Relaxed point defects in CF3 (C2/m)

Each is one defect in a periodic cell, named by the atoms that it adds and removes. Nearby atoms may have rearranged, and its site needn't be the most stable one. Unless it was free, the lattice is the bulk crystal's, which may come from another functional.

One interstitial F atom (C18F55, charge -1), loosely relaxed in r2SCAN+rVV10:
73
Lattice="-1.7975 7.9336 5.0089 2.8317 -7.9336 4.9927 8.7412 3.9668 -5.0332" pbc="T T T"
C 8.591 4.008 -4.313
F 7.916 4.002 -1.59
F 8.645 -1.053 -1.269
F 4.071 1.066 -1.29
F 8.689 1.133 -1.284
F 5.987 0.02 -1.112
F 6.198 2.817 -1.067
F 6.106 5.035 -1.061
C 4.686 -0.005 -0.777
C 9.262 0.032 -0.781
C 6.819 3.952 -0.737
F 8.769 4.073 0.559
C 2.23 3.889 0.744
C 7.393 3.988 0.717
C 4.538 -0.023 0.757
C 9.149 0.043 0.758
C 4.711 8.018 0.792
F 10.102 -4.015 0.884
F 5.078 3.853 0.907
F 7.407 -2.754 1.116
F 3.228 -0.062 1.079
F 7.858 0.064 1.122
F 7.942 7.859 1.11
F 5.128 -1.137 1.239
F 2.683 2.725 1.207
F 3.451 8.231 1.211
F 5.476 9.044 1.208
F 9.728 -1.06 1.255
F 0.476 -1.005 1.285
F 5.109 1.048 1.288
F 9.772 1.124 1.251
F 0.321 1.177 1.252
F 2.812 4.923 1.332
F 5.17 6.881 1.302
F 7.227 2.855 1.404
F 7.105 5.094 1.411
F 4.131 0.067 3.63
F 9.422 2.856 3.638
F 9.294 5.037 3.591
F 4.569 5.051 3.614
F 4.5 -5.035 3.675
F 6.41 -3.985 3.724
F -0.047 2.847 3.723
F 4.589 2.856 3.705
F 2.325 6.818 3.718
F 4.56 -2.85 3.765
F 6.837 -1.002 3.805
F 8.826 -0.076 3.807
F 7.029 1.172 3.756
F 1.868 3.903 3.842
F 6.474 3.977 3.795
F -0.005 5.032 3.753
F 1.816 -3.963 3.889
F 2.314 -1.136 3.88
F 2.203 1.041 3.951
F -0.351 8.035 4.013
C 5.178 3.98 4.131
C 5.172 -3.979 4.191
C 7.557 0.038 4.242
C 0.582 3.918 4.222
C 2.95 -0.022 4.269
C 5.061 4.04 5.673
C 3.228 -0.069 5.786
C 0.488 3.899 5.764
F 3.723 -3.988 6.034
F 4.113 -1.045 6.025
F 3.766 3.999 6.043
F 3.74 1.112 6.171
F 1.1 2.809 6.245
F 5.706 3.002 6.226
F 1.082 4.996 6.262
F 2.136 -0.325 6.499
C 1.156 0.025 9.208

One interstitial F atom (C18F55, charge +1), loosely relaxed in r2SCAN+rVV10:
73
Lattice="-1.7975 7.9336 5.0089 2.8317 -7.9336 4.9927 8.7412 3.9668 -5.0332" pbc="T T T"
C 8.714 4.092 -4.064
F 7.429 4.18 -3.727
F 8.713 0.991 -1.561
F 4.054 1.105 -1.264
F 6.368 2.946 -1.312
F 6.407 5.131 -1.265
F 5.974 0.063 -1.15
F 8.268 3.996 -1.065
C 9.282 -0.07 -1.004
C 4.678 0.019 -0.787
C 6.954 4.018 -0.762
C 9.175 0.069 0.581
C 2.243 4.016 0.713
C 4.574 -0.011 0.752
F 9.807 1.284 0.831
C 6.786 3.989 0.772
C 4.539 7.931 0.769
F 7.925 0.142 0.975
F 7.918 7.933 0.98
F 3.278 -0.049 1.116
F 5.488 4.055 1.096
F 7.501 -2.847 1.222
F 5.194 -1.099 1.229
F 9.825 -0.899 1.192
F 7.301 2.845 1.25
F 2.83 5.126 1.172
F 3.257 7.961 1.156
F 5.153 9.052 1.194
F 5.142 1.086 1.271
F 0.613 1.249 1.278
F 2.829 2.941 1.253
F 7.437 5.025 1.323
F 5.148 6.869 1.313
F 0.55 -0.923 1.542
F 9.493 2.005 2.479
F 4.561 -2.925 3.623
F 2.316 1.073 3.645
F 4.584 -5.108 3.724
F 1.828 -4.123 3.698
F 6.9 1.02 3.682
F 4.631 2.845 3.73
F 0.039 2.883 3.657
F 9.203 4.886 3.728
F 4.626 5.031 3.699
F 0.121 5.067 3.666
F 6.843 6.748 3.67
F 2.315 6.854 3.704
F 6.465 -3.989 3.795
F 6.814 -1.163 3.767
F 2.314 -1.109 3.78
F 4.206 -0.011 3.837
F 8.744 -0.145 3.85
F 1.962 3.909 3.861
F 6.517 3.943 3.87
F -0.483 7.79 3.996
F 9.193 2.714 4.13
C 5.177 -3.983 4.165
C 7.452 -0.079 4.222
C 2.919 0.016 4.205
C 5.212 3.945 4.218
C 0.662 3.951 4.18
C 2.817 0.109 5.743
C 0.492 3.959 5.714
C 5.107 3.976 5.76
F 3.772 -3.903 6.06
F 1.52 0.182 6.096
F 3.818 3.98 6.124
F 3.455 1.193 6.197
F 1.055 2.868 6.248
F 1.057 5.055 6.236
F 3.355 -0.988 6.3
F 5.715 2.901 6.276
C 1.102 -0.044 9.388

One interstitial F atom (C18F55, atomic moments summing to 0.9 μB), loosely relaxed in r2SCAN+rVV10:
73
Lattice="-1.7975 7.9336 5.0089 2.8317 -7.9336 4.9927 8.7412 3.9668 -5.0332" pbc="T T T"
C 8.731 4.194 -3.978
F 7.455 4.295 -3.567
F 8.68 0.852 -1.706
F 4.046 1.092 -1.265
F 5.97 0.056 -1.159
F 6.391 2.921 -1.248
F 6.41 5.109 -1.21
C 9.264 -0.19 -1.099
F 8.282 3.993 -0.978
C 4.679 0.011 -0.787
C 6.966 4.003 -0.7
C 9.269 0.065 0.416
F 9.976 1.206 0.588
C 2.25 4.031 0.708
C 4.518 7.935 0.749
C 4.574 -0.005 0.752
C 6.775 3.99 0.827
F 8.025 0.215 0.878
F 7.904 7.921 0.904
F 9.871 -0.931 1.071
F 3.283 -0.043 1.125
F 5.466 4.062 1.125
F 2.845 5.148 1.149
F 3.226 7.959 1.115
F 7.494 -2.822 1.208
F 5.203 -1.089 1.229
F 2.86 2.966 1.248
F 5.118 9.049 1.193
F 5.148 1.095 1.258
F 0.653 1.351 1.341
F 7.28 2.86 1.328
F 5.119 6.867 1.297
F 7.415 5.042 1.363
F 0.573 -0.812 1.667
F 9.496 2.011 2.462
F 1.801 -4.25 3.528
F 4.563 -2.93 3.622
F 0.052 2.886 3.609
F 0.136 5.071 3.61
F 6.81 6.62 3.609
F 4.595 -5.111 3.731
F 6.904 1.013 3.655
F 2.343 1.079 3.664
F 4.597 5.007 3.702
F 2.311 6.841 3.717
F 6.477 -3.984 3.792
F 6.819 -1.17 3.759
F 2.341 -1.1 3.78
F 8.751 -0.153 3.849
F 4.609 2.822 3.775
F 1.978 3.914 3.828
F 4.233 -0.008 3.87
F 6.496 3.922 3.866
F 9.158 4.918 3.851
C 0.668 3.96 4.127
F -0.577 7.724 4.089
C 5.186 -3.986 4.164
C 7.461 -0.077 4.203
C 2.938 0.016 4.224
C 5.203 3.934 4.231
F 9.035 2.786 4.353
C 0.478 3.96 5.655
C 2.807 0.111 5.76
C 5.103 3.993 5.768
F 3.789 -3.888 6.068
F 1.514 0.196 6.1
F 3.812 3.994 6.138
F 3.455 1.2 6.204
F 1.054 2.87 6.18
F 1.035 5.057 6.189
F 3.35 -0.979 6.321
F 5.72 2.928 6.299
C 1.012 -0.045 9.545
